Relaxed point defects in Se3Ca4Au2 (P-3m1)

Each is one defect in a periodic cell, named by the atoms that it adds and removes. Nearby atoms may have rearranged, and its site needn't be the most stable one. Unless it was free, the lattice is the bulk crystal's, which may come from another functional.

Se in place of one Au atom (Au13Ca28Se22, charge +4, atomic moments summing to 0.3 μB), relaxed in r2SCAN:
63
Lattice="-8.4624 -7.3286 0 -10.5779 3.6643 0 0 0 -15.0356" pbc="T T T"
Se -8.446 -7.309 -15.02
Se -10.567 -3.634 -15.009
Se -6.361 -3.645 -15.017
Se -4.238 0.028 -14.995
Ca -14.763 -1.222 -13.372
Ca -12.685 -4.865 -13.293
Ca -8.483 -4.841 -13.31
Ca -10.544 -1.203 -13.288
Ca -6.384 -1.201 -13.29
Ca -2.086 -1.199 -13.328
Ca -8.432 2.427 -13.346
Se -16.88 -2.456 -11.621
Se -4.239 -2.471 -11.562
Se -10.57 -6.081 -11.481
Se -12.614 -2.463 -11.491
Se -6.386 1.22 -11.464
Se -10.496 1.267 -11.494
Se -8.531 -2.373 -11.414
Ca -6.46 -3.743 -10.08
Ca -12.621 0.03 -10.087
Ca -8.381 -7.238 -9.986
Ca -14.767 -3.615 -9.999
Ca -4.253 -0.045 -10.003
Ca -10.509 -3.744 -9.59
Ca -8.485 0.082 -9.552
Se -8.353 -5.001 -7.647
Au -5.45 -3.217 -7.551
Au -12.411 -5.787 -7.508
Au -12.828 -3.159 -7.513
Au -15.974 -2.313 -7.549
Au -8.162 -2.274 -7.496
Au -10.715 -1.307 -7.535
Au -13.554 -0.644 -7.468
Au -6.049 -0.535 -7.48
Au -1.572 0.409 -7.519
Au -6.564 2.126 -7.491
Au -9.099 2.705 -7.548
Au -3.386 -1.513 -7.444
Au -11.356 1.364 -7.422
Ca -10.496 -3.735 -5.466
Ca -8.471 0.074 -5.447
Ca -8.446 -7.298 -5.042
Ca -6.458 -3.691 -4.985
Ca -14.736 -3.576 -5.036
Ca -4.235 -0.01 -4.975
Ca -12.641 0.078 -4.876
Se -10.494 -1.256 -3.619
Se -8.432 2.449 -3.56
Se -8.529 -4.884 -3.483
Se -12.613 -4.837 -3.55
Se -6.398 -1.191 -3.529
Se -14.826 -1.168 -3.445
Se -2.09 -1.163 -3.401
Ca -10.582 -6.064 -1.659
Ca -16.929 -2.436 -1.679
Ca -12.631 -2.429 -1.722
Ca -8.475 -2.417 -1.729
Ca -10.523 1.218 -1.707
Ca -6.331 1.235 -1.73
Ca -4.252 -2.402 -1.646
Se -14.778 -3.659 -0.022
Se -12.656 0.017 -0.003
Se -8.445 0.007 -0.004
